Relaxed structures from a DFT study of cyclo[CH(SiH)CHCHCHCH] adsorbed on Si-terminated C49-TiSi2(021) (axes a < c < b)

They can include metastable forms and reference structures, such as a clean host or a free molecule. Learned potentials proposed many of the starting structures, and made any amorphous part.

A slab (C5H6Si61Ti30), relaxed in rev-vdW-DF2 with the first 50 atoms held:
102
Lattice="11.7086 0 0 -1.6479 11.592 0 0 0 25" pbc="T T F"
Si 1.822 2.099 6
Si 10.859 4.418 6
Si 8.188 6.736 6
Si 5.517 9.055 6
Si 2.845 11.373 6
Si 8.806 2.053 6.371
Si 6.135 4.371 6.371
Si 3.464 6.689 6.371
Si 0.793 9.008 6.371
Si 9.83 11.326 6.371
Ti 7.108 0.096 7.026
Ti 4.437 2.414 7.026
Ti 1.766 4.732 7.026
Ti -0.906 7.051 7.026
Ti 8.132 9.369 7.026
Ti 11.299 2.226 7.299
Ti 8.627 4.544 7.299
Ti 5.956 6.863 7.299
Ti 3.285 9.181 7.299
Ti 0.614 11.499 7.299
Si 9.6 0.269 7.954
Si 6.929 2.587 7.954
Si 4.258 4.906 7.954
Si 1.586 7.224 7.954
Si -1.085 9.543 7.954
Si 4.876 0.222 8.325
Si 2.205 2.541 8.325
Si -0.466 4.859 8.325
Si 8.571 7.177 8.325
Si 5.9 9.496 8.325
Si 0.732 0.844 9.162
Si 9.77 3.162 9.162
Si 7.098 5.481 9.162
Si 4.427 7.799 9.162
Si 1.756 10.117 9.162
Si 7.717 0.797 9.533
Si 5.045 3.115 9.533
Si 2.374 5.434 9.533
Si -0.297 7.752 9.533
Si 8.74 10.07 9.533
Ti 3.347 1.158 10.188
Ti 0.676 3.477 10.188
Ti 9.713 5.795 10.188
Ti 7.042 8.114 10.188
Ti 4.371 10.432 10.188
Ti 10.209 0.97 10.46
Ti 7.538 3.289 10.46
Ti 4.866 5.607 10.46
Ti 2.195 7.926 10.46
Ti -0.476 10.244 10.46
Si 5.838 1.343 11.137
Si 3.173 3.669 11.131
Si 0.509 5.965 11.119
Si 9.54 8.297 11.138
Si 6.881 10.601 11.144
Si 1.141 1.322 11.508
Si 10.192 3.651 11.515
Si 7.514 5.955 11.51
Si 4.833 8.243 11.482
Si 2.148 10.594 11.489
Si 8.719 1.957 12.318
Si 6.03 4.26 12.31
Si 9.739 11.206 12.312
Si 3.384 6.596 12.354
Si 0.713 8.905 12.374
Si 3.895 1.876 12.795
Si 1.254 4.125 12.81
Si 10.32 6.459 12.771
Si 4.977 11.122 12.794
Si 7.632 8.77 12.921
Ti 3.226 9.152 13.243
Ti 11.251 2.17 13.326
Ti 8.585 4.502 13.342
Ti 5.919 6.789 13.31
Ti 0.562 11.466 13.315
Ti 6.479 2.073 13.592
Ti 3.764 4.415 13.616
Ti 1.138 6.638 13.55
Ti 10.175 8.994 13.622
Ti 7.512 11.351 13.577
Si 4.822 0.173 14.26
Si -0.544 4.768 14.346
Si 8.571 7.009 14.347
Si 5.671 9.321 14.272
Si 2.12 2.442 14.368
Si 8.897 2.153 14.631
Si 6.193 4.481 14.621
Si 9.932 11.413 14.625
Si 0.918 8.941 14.74
Si 3.478 6.845 14.784
Si 2.721 10.082 15.845
C 5.571 9.367 16.244
C 4 7.536 16.593
H 5.98 10.302 16.649
C 6.28 8.116 16.666
C 4.113 9.079 16.703
H 7.364 8.044 16.755
C 5.404 7.1 16.854
H 1.953 10.832 16.893
H 5.675 6.08 17.127
H 3.249 7.107 17.276
H 4.061 9.337 17.782

A slab (C5H6Si61Ti30), relaxed in rev-vdW-DF2 with the first 50 atoms held:
102
Lattice="11.7086 0 0 -1.6479 11.592 0 0 0 25" pbc="T T F"
Si 1.822 2.099 6
Si 10.859 4.418 6
Si 8.188 6.736 6
Si 5.517 9.055 6
Si 2.845 11.373 6
Si 8.806 2.053 6.371
Si 6.135 4.371 6.371
Si 3.464 6.689 6.371
Si 0.793 9.008 6.371
Si 9.83 11.326 6.371
Ti 7.108 0.096 7.026
Ti 4.437 2.414 7.026
Ti 1.766 4.732 7.026
Ti -0.906 7.051 7.026
Ti 8.132 9.369 7.026
Ti 11.299 2.226 7.299
Ti 8.627 4.544 7.299
Ti 5.956 6.863 7.299
Ti 3.285 9.181 7.299
Ti 0.614 11.499 7.299
Si 9.6 0.269 7.954
Si 6.929 2.587 7.954
Si 4.258 4.906 7.954
Si 1.586 7.224 7.954
Si -1.085 9.543 7.954
Si 4.876 0.222 8.325
Si 2.205 2.541 8.325
Si -0.466 4.859 8.325
Si 8.571 7.177 8.325
Si 5.9 9.496 8.325
Si 0.732 0.844 9.162
Si 9.77 3.162 9.162
Si 7.098 5.481 9.162
Si 4.427 7.799 9.162
Si 1.756 10.117 9.162
Si 7.717 0.797 9.533
Si 5.045 3.115 9.533
Si 2.374 5.434 9.533
Si -0.297 7.752 9.533
Si 8.74 10.07 9.533
Ti 3.347 1.158 10.188
Ti 0.676 3.477 10.188
Ti 9.713 5.795 10.188
Ti 7.042 8.114 10.188
Ti 4.371 10.432 10.188
Ti 10.209 0.97 10.46
Ti 7.538 3.289 10.46
Ti 4.866 5.607 10.46
Ti 2.195 7.926 10.46
Ti -0.476 10.244 10.46
Si 5.836 1.344 11.142
Si 9.546 8.286 11.142
Si 6.866 10.609 11.132
Si 3.178 3.655 11.152
Si 0.5 5.98 11.152
Si 1.124 1.27 11.47
Si 10.136 3.61 11.47
Si 7.505 5.953 11.495
Si 4.852 8.289 11.496
Si 2.167 10.587 11.495
Si 6.024 4.256 12.311
Si 3.388 6.601 12.308
Si 0.694 8.881 12.311
Si 8.693 1.918 12.351
Si 9.713 11.195 12.351
Si 7.633 8.786 12.804
Si 4.953 11.112 12.804
Si 3.917 1.838 12.909
Si 1.247 4.135 12.856
Si 10.305 6.455 12.909
Ti 11.219 2.134 13.217
Ti 8.549 4.51 13.308
Ti 5.932 6.825 13.304
Ti 3.251 9.152 13.304
Ti 0.59 11.417 13.308
Ti 6.452 2.056 13.619
Ti 3.792 4.42 13.588
Ti 1.171 6.694 13.588
Ti 10.165 8.995 13.619
Ti 7.474 11.31 13.573
Si 1.945 2.291 14.3
Si 11.031 4.566 14.3
Si 5.827 9.412 14.344
Si 4.817 0.101 14.367
Si 8.46 7.102 14.367
Si 6.209 4.496 14.62
Si 3.632 6.883 14.6
Si 0.906 9.098 14.62
Si 8.845 2.258 14.696
Si 10.028 11.393 14.696
Si 10.778 1.626 15.924
C 1.738 2.839 16.205
C -0.106 4.44 16.205
C 2.233 4.238 16.355
H 3.296 4.495 16.421
C 1.209 5.127 16.355
H 1.314 6.215 16.42
C 0.241 2.977 16.608
H 2.282 2.088 16.799
H 10.783 4.872 16.799
H 10.147 0.898 17.071
H 0.191 2.919 17.714
